Relaxed structures: Fm-3m ZrB12(111) on Fm-3m YB12(111)

1 cell of ZrB12(111) on 1 of YB12(111), with [01-1] along [10-1]; the film is strained by +1.4% and +1.4% in the plane and −0.1% along its normal. The learned potential PET-MAD placed the film on the substrate, for up to three pairs of terminations. DFT then relaxed up to 6 Å on each side of the interface, with the rest of the substrate held and the rest of the film rigid, and the same atoms of each slab alone.

The interface (72 B, 3 Y and 3 Zr atoms), relaxed in r2SCAN+rVV10:
78
Lattice="5.2946 0 0 -2.6473 4.5853 0 0 0 38.4" pbc="T T F"
B 2.647 0.614 7.105
B 1.851 1.995 7.111
B 3.446 1.992 7.108
Y 5.29 0.004 7.62
B -0.866 2.559 8.32
B 0.867 2.565 8.319
B -0.003 4.062 8.315
B 1.747 0.019 9.77
B 3.543 0.019 9.77
B 0.889 1.506 9.771
B 4.4 1.505 9.771
B 1.789 3.057 9.778
B 3.504 3.057 9.775
B 0 2.028 11.226
B -0.892 3.574 11.226
B 0.891 3.574 11.228
Y 2.647 1.528 11.913
B 0 1.033 12.614
B -1.753 4.069 12.614
B 1.753 4.069 12.614
B 1.789 0 14.075
B 3.506 0 14.075
B -0.894 1.549 14.075
B 0.894 1.549 14.075
B -1.753 3.036 14.075
B 1.753 3.036 14.075
B 0.897 0.511 15.533
B 4.404 0.513 15.531
B 2.648 3.549 15.534
Y 0 3.059 16.241
B 1.754 1.004 16.934
B 3.543 1.011 16.928
B 2.648 2.56 16.935
B -0.862 1.531 18.385
B 0.848 1.531 18.385
B -1.769 3.087 18.412
B 1.742 3.085 18.387
B -0.913 4.569 18.408
B 0.888 4.564 18.384
B 2.654 0.494 19.838
B 1.757 2.044 19.833
B 3.549 2.034 19.842
Zr 5.269 0 20.514
B -0.885 2.532 21.205
B 0.908 2.534 21.191
B 0.007 4.084 21.201
B 1.749 0.018 22.647
B 3.546 0.02 22.643
B 0.896 1.496 22.639
B 4.397 1.494 22.648
B 1.796 3.049 22.643
B 3.501 3.049 22.654
B -0.005 2.023 24.088
B -0.899 3.574 24.097
B 0.889 3.574 24.089
Zr 2.651 1.525 24.775
B 0.003 1.03 25.456
B -1.748 4.066 25.458
B 1.756 4.066 25.456
B 4.398 1.548 26.903
B 0.9 1.552 26.904
B -1.743 3.029 26.905
B 1.758 3.026 26.905
B -0.849 4.583 26.906
B 0.855 4.577 26.907
B 2.657 3.571 28.332
B 0.9 0.534 28.374
B 4.407 0.529 28.363
Zr -0.016 2.978 28.942
B 3.568 1.076 29.749
B 2.658 2.559 29.663
B 1.747 1.074 29.776
B 1.615 2.812 31.028
B 0.793 4.37 31.039
B 3.601 2.832 31.114
B -0.897 4.368 31.12
B 0.808 1.325 31.309
B 4.404 1.331 31.327

The slab of Fm-3m YB12(111) alone (36 B and 3 Y atoms), relaxed in r2SCAN+rVV10:
39
Lattice="5.2946 0 0 -2.6473 4.5853 0 0 0 25.6" pbc="T T F"
B 2.647 0.614 7.061
B 1.851 1.995 7.068
B 3.446 1.992 7.065
Y 5.29 0.004 7.577
B -0.866 2.559 8.276
B 0.867 2.565 8.276
B -0.003 4.062 8.271
B 1.747 0.019 9.727
B 3.543 0.019 9.727
B 0.889 1.506 9.727
B 4.4 1.505 9.728
B 1.789 3.057 9.735
B 3.504 3.057 9.731
B 0 2.028 11.182
B -0.892 3.574 11.182
B 0.891 3.574 11.185
Y 2.647 1.528 11.87
B 0 1.033 12.571
B -1.753 4.069 12.571
B 1.753 4.069 12.571
B 1.789 0 14.032
B 3.506 0 14.032
B -0.894 1.549 14.032
B 0.894 1.549 14.032
B -1.753 3.036 14.032
B 1.753 3.036 14.032
B 0.897 0.518 15.506
B 4.415 0.54 15.502
B 2.642 3.573 15.464
Y 0 3.007 16.152
B 2.634 2.548 16.812
B 1.752 1.02 16.954
B 3.562 1.061 16.959
B 3.627 2.673 18.222
B 1.69 2.678 18.27
B -0.855 4.247 18.311
B 0.857 4.284 18.336
B 4.466 1.145 18.532
B 0.874 1.193 18.548

The strained slab of Fm-3m ZrB12(111) alone (36 B and 3 Zr atoms), relaxed in r2SCAN+rVV10:
39
Lattice="5.2946 0 0 -2.6473 4.5853 0 0 0 25.6" pbc="T T F"
B 2.673 0.58 7.116
B 1.864 1.971 7.134
B 3.477 1.966 7.126
Zr 2.623 4.569 7.869
B -0.862 2.536 8.348
B 0.891 2.536 8.339
B 0.011 4.051 8.34
B 1.758 0.002 9.8
B 3.554 0.007 9.792
B 0.895 1.488 9.793
B 4.406 1.483 9.802
B 1.798 3.043 9.798
B 3.509 3.038 9.807
B -0.003 2.01 11.249
B -0.898 3.562 11.257
B 0.894 3.562 11.25
Zr 2.647 1.517 11.927
B -0.001 1.022 12.608
B -1.752 4.059 12.611
B 1.752 4.058 12.608
B 0.896 1.545 14.056
B 4.394 1.541 14.056
B 1.754 3.019 14.057
B 3.548 3.021 14.057
B -0.853 4.575 14.058
B 0.852 4.569 14.06
B 0.896 0.527 15.527
B 4.403 0.521 15.515
B 2.653 3.563 15.484
Zr -0.02 2.97 16.095
B 2.654 2.551 16.815
B 1.743 1.066 16.928
B 3.564 1.068 16.901
B 1.611 2.804 18.18
B 0.789 4.363 18.191
B 3.597 2.825 18.266
B -0.901 4.36 18.272
B 0.804 1.317 18.461
B 4.4 1.323 18.479

The interface (72 B, 3 Y and 3 Zr atoms), relaxed in r2SCAN+rVV10:
78
Lattice="5.2946 0 0 -2.6473 4.5853 0 0 0 38.4" pbc="T T F"
B 0.626 1.36 7.056
B -1.157 4.444 7.056
B 4.184 1.399 7.281
B 3.322 2.916 7.292
B 0.552 4.482 7.343
B 1.514 2.82 7.35
B 0.048 2.038 8.664
B -0.855 3.621 8.669
B 0.886 3.568 8.784
Y 2.624 1.516 9.434
B 0.009 1.037 10.084
B -1.744 4.088 10.086
B 1.773 4.08 10.127
B 1.789 0 11.556
B 3.506 0 11.556
B -0.894 1.549 11.556
B 0.894 1.549 11.556
B -1.753 3.036 11.556
B 1.753 3.036 11.556
B 0.894 0.516 13.016
B 4.4 0.516 13.016
B 2.647 3.553 13.016
Y 0 3.057 13.717
B 1.754 1.015 14.415
B 3.542 1.014 14.418
B 2.645 2.565 14.412
B -0.851 1.528 15.873
B 0.863 1.527 15.87
B -1.746 3.073 15.871
B 1.76 3.077 15.876
B -0.886 4.563 15.873
B 0.902 4.566 15.883
B 2.649 0.491 17.335
B 1.758 2.038 17.329
B 3.547 2.036 17.332
Y -0.001 0 18.051
B -0.893 2.529 18.734
B 0.896 2.536 18.729
B 0.002 4.085 18.736
B 1.742 0.021 20.188
B 3.527 0.026 20.212
B 0.889 1.502 20.186
B 4.381 1.506 20.209
B 1.786 3.054 20.188
B 3.494 3.053 20.188
B 0.008 2.016 21.641
B -0.892 3.566 21.637
B 0.9 3.56 21.642
Zr 2.631 1.526 22.285
B 0.009 1.021 23.004
B -1.74 4.055 22.998
B 1.762 4.056 23.006
B 0.897 1.546 24.448
B 4.395 1.542 24.448
B 1.756 3.02 24.449
B 3.549 3.022 24.449
B -0.852 4.577 24.45
B 0.853 4.571 24.452
B 0.893 0.512 25.897
B 4.399 0.504 25.899
B 2.653 3.542 25.897
Zr 0.001 3.047 26.581
B 1.752 1.004 27.255
B 3.541 1 27.256
B 2.65 2.551 27.253
B -0.857 1.512 28.706
B 0.852 1.512 28.706
B -1.753 3.072 28.703
B 1.753 3.071 28.701
B 0.898 4.55 28.703
B -0.899 4.551 28.703
B 2.647 0.511 30.163
B 1.771 2.026 30.165
B 3.517 2.026 30.166
Zr 2.64 4.572 30.598
B -0.804 2.591 31.377
B 0.801 2.592 31.379
B -0.002 3.981 31.386

The slab of Fm-3m YB12(111) alone (36 B and 3 Y atoms), relaxed in r2SCAN+rVV10:
39
Lattice="5.2946 0 0 -2.6473 4.5853 0 0 0 25.6" pbc="T T F"
B 0.626 1.36 7.063
B -1.157 4.444 7.063
B 4.184 1.399 7.287
B 3.322 2.916 7.298
B 0.552 4.482 7.35
B 1.514 2.82 7.357
B 0.048 2.038 8.671
B -0.855 3.621 8.675
B 0.886 3.568 8.791
Y 2.624 1.516 9.441
B 0.009 1.037 10.09
B -1.744 4.088 10.093
B 1.773 4.08 10.134
B 1.789 0 11.562
B 3.506 0 11.562
B -0.894 1.549 11.562
B 0.894 1.549 11.562
B -1.753 3.036 11.562
B 1.753 3.036 11.562
B 0.894 0.516 13.023
B 4.4 0.516 13.023
B 2.647 3.553 13.023
Y 0 3.057 13.724
B 1.754 1.011 14.419
B 3.543 1.012 14.425
B 2.644 2.565 14.419
B -0.845 1.522 15.882
B 0.872 1.521 15.884
B -1.746 3.075 15.876
B 1.776 3.08 15.898
B -0.884 4.567 15.878
B 0.915 4.574 15.902
B 2.644 0.516 17.339
B 1.78 2.022 17.343
B 3.523 2.024 17.328
Y 0.004 0.004 18.063
B -0.786 2.576 18.533
B 0.014 3.966 18.539
B 0.81 2.587 18.563

The strained slab of Fm-3m ZrB12(111) alone (36 B and 3 Zr atoms), relaxed in r2SCAN+rVV10:
39
Lattice="5.2946 0 0 -2.6473 4.5853 0 0 0 25.6" pbc="T T F"
B -1.78 3.377 7.107
B 1.798 3.394 7.112
B 1.783 0.32 7.414
B 3.513 0.292 7.415
B -1.016 1.882 7.399
B 1.022 1.884 7.421
B -0.91 3.51 8.662
B 0.932 3.478 8.654
B -0.009 2.009 8.809
Zr 2.644 1.637 9.495
B -0.006 0.985 10.131
B -1.747 4.035 10.079
B 1.763 4.018 10.083
B 0.895 1.544 11.549
B 4.393 1.54 11.549
B 1.754 3.018 11.55
B 3.547 3.021 11.55
B -0.854 4.575 11.551
B 0.851 4.569 11.553
B 0.891 0.51 12.998
B 4.397 0.503 13
B 2.651 3.541 12.998
Zr -0.001 3.045 13.681
B 1.75 1.003 14.356
B 3.539 0.998 14.357
B 2.648 2.55 14.354
B -0.859 1.511 15.807
B 0.85 1.51 15.807
B -1.755 3.07 15.804
B 1.751 3.069 15.802
B -0.901 4.549 15.804
B 0.896 4.548 15.804
B 2.645 0.509 17.263
B 1.769 2.024 17.266
B 3.515 2.025 17.266
Zr 2.638 4.57 17.699
B -0.806 2.589 18.478
B 0.799 2.591 18.48
B -0.004 3.98 18.486

The interface (72 B, 3 Y and 3 Zr atoms), relaxed in r2SCAN+rVV10:
78
Lattice="5.2946 0 0 -2.6473 4.5853 0 0 0 38.4" pbc="T T F"
B 2.647 0.614 7.226
B 1.851 1.995 7.232
B 3.446 1.992 7.229
Y 5.29 0.004 7.741
B -0.866 2.559 8.441
B 0.867 2.565 8.44
B -0.003 4.062 8.436
B 1.747 0.019 9.891
B 3.543 0.019 9.891
B 0.889 1.506 9.892
B 4.4 1.505 9.892
B 1.789 3.057 9.899
B 3.504 3.057 9.896
B 0 2.028 11.347
B -0.892 3.574 11.347
B 0.891 3.574 11.349
Y 2.647 1.528 12.034
B 0 1.033 12.735
B -1.753 4.069 12.735
B 1.753 4.069 12.735
B 1.789 0 14.196
B 3.506 0 14.196
B -0.894 1.549 14.196
B 0.894 1.549 14.196
B -1.753 3.036 14.196
B 1.753 3.036 14.196
B 0.905 0.507 15.649
B 2.661 3.547 15.649
B 4.407 0.512 15.662
Y 0.01 3.051 16.347
B 1.75 1.013 17.038
B 2.646 2.562 17.039
B 3.541 1.012 17.07
B 1.616 0.035 18.534
B -0.899 1.64 18.512
B 0.803 1.559 18.458
B 1.699 3.11 18.458
B 3.425 3.168 18.534
B 0.778 4.544 18.512
B -0.227 1.092 20.047
B -1.185 2.595 20.028
B 1.588 4.237 20.048
B -0.193 4.314 20.028
B 1.513 1.149 20.067
B 2.41 2.701 20.067
B -0.297 3.23 21.444
B 0.615 1.677 21.497
B 1.503 3.217 21.499
Zr 3.15 1.232 22.131
B -1.151 3.723 22.817
B 0.596 0.691 22.85
B 2.347 3.727 22.852
B -0.314 1.213 24.283
B 1.483 1.217 24.283
B -1.16 2.693 24.284
B 2.341 2.692 24.284
B -0.267 4.248 24.285
B 1.438 4.242 24.287
B 1.478 0.183 25.732
B 4.984 0.176 25.734
B 3.239 3.213 25.732
Zr 0.586 2.718 26.415
B 2.337 0.676 27.09
B 4.127 0.671 27.091
B 3.236 2.222 27.088
B -0.271 1.184 28.541
B 1.437 1.183 28.541
B -1.168 2.743 28.538
B 2.338 2.742 28.536
B -0.314 4.222 28.538
B 1.483 4.221 28.538
B 3.232 0.182 29.997
B 2.356 1.697 30
B 4.103 1.698 30
Zr -2.069 4.243 30.433
B -0.219 2.262 31.212
B 1.386 2.263 31.214
B 0.584 3.653 31.22
